Relaxed structures from a DFT study of one Cu atom on free-standing pristine graphene, at 4% biaxial tension

They can include metastable forms and reference structures, such as a clean host or a free molecule. Learned potentials proposed many of the starting structures, and made any amorphous part.

A slab (C72Cu, net moment 1 μB), relaxed in r2SCAN+rVV10:
73
Lattice="15.3176 0 0 -7.6588 13.2655 0 0 0 14" pbc="T T F"
C 3.816 0.74 5.986
C 6.366 0.737 5.983
C 8.917 0.737 5.985
C 11.467 0.737 5.986
C 14.017 0.74 5.99
C 1.258 0.751 6.04
C -0.03 1.486 5.994
C 2.546 1.486 5.992
C 5.09 1.475 5.983
C 7.641 1.475 5.984
C 10.192 1.475 5.986
C 12.743 1.475 5.988
C 5.089 2.95 5.984
C 7.641 2.948 5.985
C 10.192 2.948 5.986
C 12.744 2.95 5.987
C -0.022 2.953 5.988
C 2.538 2.954 5.987
C -1.298 3.689 5.986
C 1.258 3.689 5.99
C 3.814 3.689 5.984
C 6.365 3.686 5.984
C 8.917 3.686 5.986
C 11.469 3.686 5.986
C -1.296 5.161 5.986
C 1.258 5.16 5.987
C 3.812 5.161 5.985
C 6.364 5.159 5.985
C 8.917 5.159 5.986
C 11.47 5.159 5.986
C -2.572 5.897 5.986
C -0.019 5.897 5.986
C 2.535 5.897 5.986
C 5.088 5.897 5.985
C 7.64 5.896 5.985
C 10.193 5.897 5.986
C -2.571 7.37 5.985
C -0.018 7.37 5.985
C 2.534 7.37 5.986
C 5.087 7.37 5.985
C 7.64 7.369 5.986
C 10.194 7.369 5.986
C -3.847 8.105 5.984
C -1.295 8.107 5.985
C 1.258 8.107 5.985
C 3.811 8.107 5.985
C 6.362 8.105 5.985
C 8.917 8.107 5.987
C -3.845 9.577 5.984
C -1.294 9.58 5.984
C 1.258 9.581 5.985
C 3.81 9.58 5.986
C 6.361 9.577 5.985
C 8.917 9.577 5.989
C -5.121 10.313 5.987
C -2.57 10.316 5.984
C -0.018 10.318 5.984
C 2.534 10.318 5.986
C 5.085 10.316 5.986
C 7.636 10.313 5.988
C -5.113 11.78 5.993
C -2.568 11.791 5.983
C -0.018 11.791 5.984
C 2.533 11.791 5.986
C 5.084 11.791 5.987
C 7.628 11.78 5.994
C -6.401 12.516 6.043
C -3.842 12.527 5.986
C -1.293 12.529 5.983
C 1.258 12.529 5.985
C 3.808 12.529 5.986
C 6.358 12.526 5.989
Cu -6.41 13.248 8.017

A slab (C72Cu, net moment 1 μB), relaxed in r2SCAN+rVV10:
73
Lattice="15.3176 0 0 -7.6588 13.2655 0 0 0 14" pbc="T T F"
C 1.279 0.739 5.988
C 3.828 0.736 5.983
C 6.379 0.737 5.982
C 8.93 0.737 5.982
C 11.479 0.739 5.987
C 14.038 0.75 6.041
C 0.008 1.485 5.993
C 2.553 1.475 5.984
C 5.104 1.474 5.983
C 7.654 1.474 5.982
C 10.205 1.475 5.983
C 12.75 1.486 5.993
C 2.551 2.95 5.984
C 5.103 2.948 5.983
C 7.655 2.948 5.983
C 10.207 2.95 5.983
C 0 2.953 5.987
C 12.758 2.953 5.986
C -1.28 3.689 5.989
C 1.276 3.688 5.984
C 3.827 3.686 5.984
C 6.379 3.685 5.983
C 8.931 3.686 5.983
C 11.482 3.688 5.983
C -1.28 5.159 5.986
C 1.274 5.161 5.984
C 3.826 5.159 5.984
C 6.379 5.159 5.983
C 8.932 5.159 5.983
C 11.484 5.16 5.983
C -2.557 5.897 5.984
C -0.003 5.897 5.984
C 2.55 5.896 5.984
C 5.103 5.896 5.984
C 7.655 5.896 5.983
C 10.208 5.896 5.983
C -2.556 7.369 5.983
C -0.003 7.369 5.983
C 2.549 7.369 5.983
C 5.102 7.368 5.984
C 7.656 7.368 5.984
C 10.209 7.369 5.983
C -3.833 8.106 5.983
C -1.28 8.107 5.983
C 1.273 8.106 5.983
C 3.825 8.105 5.984
C 6.379 8.106 5.986
C 8.933 8.105 5.983
C -3.832 9.58 5.983
C -1.28 9.58 5.983
C 1.272 9.58 5.983
C 3.823 9.577 5.984
C 6.379 9.577 5.989
C 8.935 9.577 5.983
C -5.107 10.316 5.984
C -2.556 10.318 5.983
C -0.004 10.318 5.983
C 2.548 10.316 5.983
C 5.099 10.312 5.987
C 7.659 10.312 5.987
C -5.106 11.791 5.984
C -2.555 11.791 5.983
C -0.004 11.791 5.982
C 2.547 11.791 5.983
C 5.091 11.78 5.992
C 7.667 11.78 5.993
C -6.38 12.526 5.988
C -3.83 12.529 5.983
C -1.28 12.529 5.982
C 1.271 12.529 5.982
C 3.821 12.526 5.987
C 6.379 12.516 6.041
Cu 14.035 0.001 8.018

A slab (C72Cu, net moment 1 μB), relaxed in r2SCAN+rVV10:
73
Lattice="15.3176 0 0 -7.6588 13.2655 0 0 0 14" pbc="T T F"
C 10.21 5.896 5.95
C 1.292 0.727 5.98
C 3.833 0.736 5.96
C 6.382 0.736 5.955
C 8.933 0.737 5.952
C 11.482 0.736 5.954
C 14.023 0.727 5.976
C -0.002 1.474 6.032
C 2.559 1.473 5.965
C 5.107 1.474 5.957
C 7.657 1.474 5.953
C 10.207 1.474 5.952
C 12.755 1.472 5.959
C 2.555 2.95 5.965
C 5.106 2.948 5.957
C 7.657 2.948 5.952
C 10.209 2.947 5.951
C 12.76 2.95 5.959
C -0.001 2.967 5.977
C -1.28 3.692 5.959
C 1.278 3.693 5.962
C 3.828 3.685 5.96
C 6.381 3.685 5.954
C 8.934 3.685 5.95
C 11.487 3.685 5.953
C -1.279 5.163 5.954
C 1.276 5.164 5.957
C 3.829 5.16 5.957
C 6.381 5.159 5.953
C 8.934 5.159 5.95
C 11.486 5.16 5.951
C -2.556 5.898 5.951
C -0.001 5.899 5.956
C 2.553 5.899 5.956
C 5.104 5.896 5.954
C 7.657 5.896 5.951
C -2.555 7.371 5.951
C -0.001 7.372 5.954
C 2.552 7.371 5.954
C 5.104 7.37 5.954
C 7.658 7.369 5.952
C 10.211 7.37 5.951
C -3.831 8.107 5.951
C -1.278 8.108 5.952
C 1.275 8.108 5.954
C 3.828 8.107 5.954
C 6.381 8.107 5.954
C 8.934 8.107 5.952
C -3.83 9.58 5.954
C -1.278 9.581 5.953
C 1.275 9.581 5.953
C 3.827 9.58 5.954
C 6.38 9.579 5.955
C 8.935 9.579 5.955
C -5.106 10.315 5.956
C -2.554 10.317 5.955
C -0.002 10.318 5.953
C 2.551 10.317 5.954
C 5.103 10.315 5.955
C 7.657 10.318 5.958
C -5.104 11.788 5.959
C -2.553 11.79 5.957
C -0.001 11.791 5.954
C 2.55 11.791 5.954
C 5.101 11.788 5.956
C 7.658 11.788 5.963
C -6.379 12.523 5.964
C -3.828 12.527 5.96
C -1.277 12.528 5.955
C 1.274 12.528 5.953
C 3.825 12.527 5.955
C 6.376 12.523 5.962
Cu 0.004 1.478 8.05
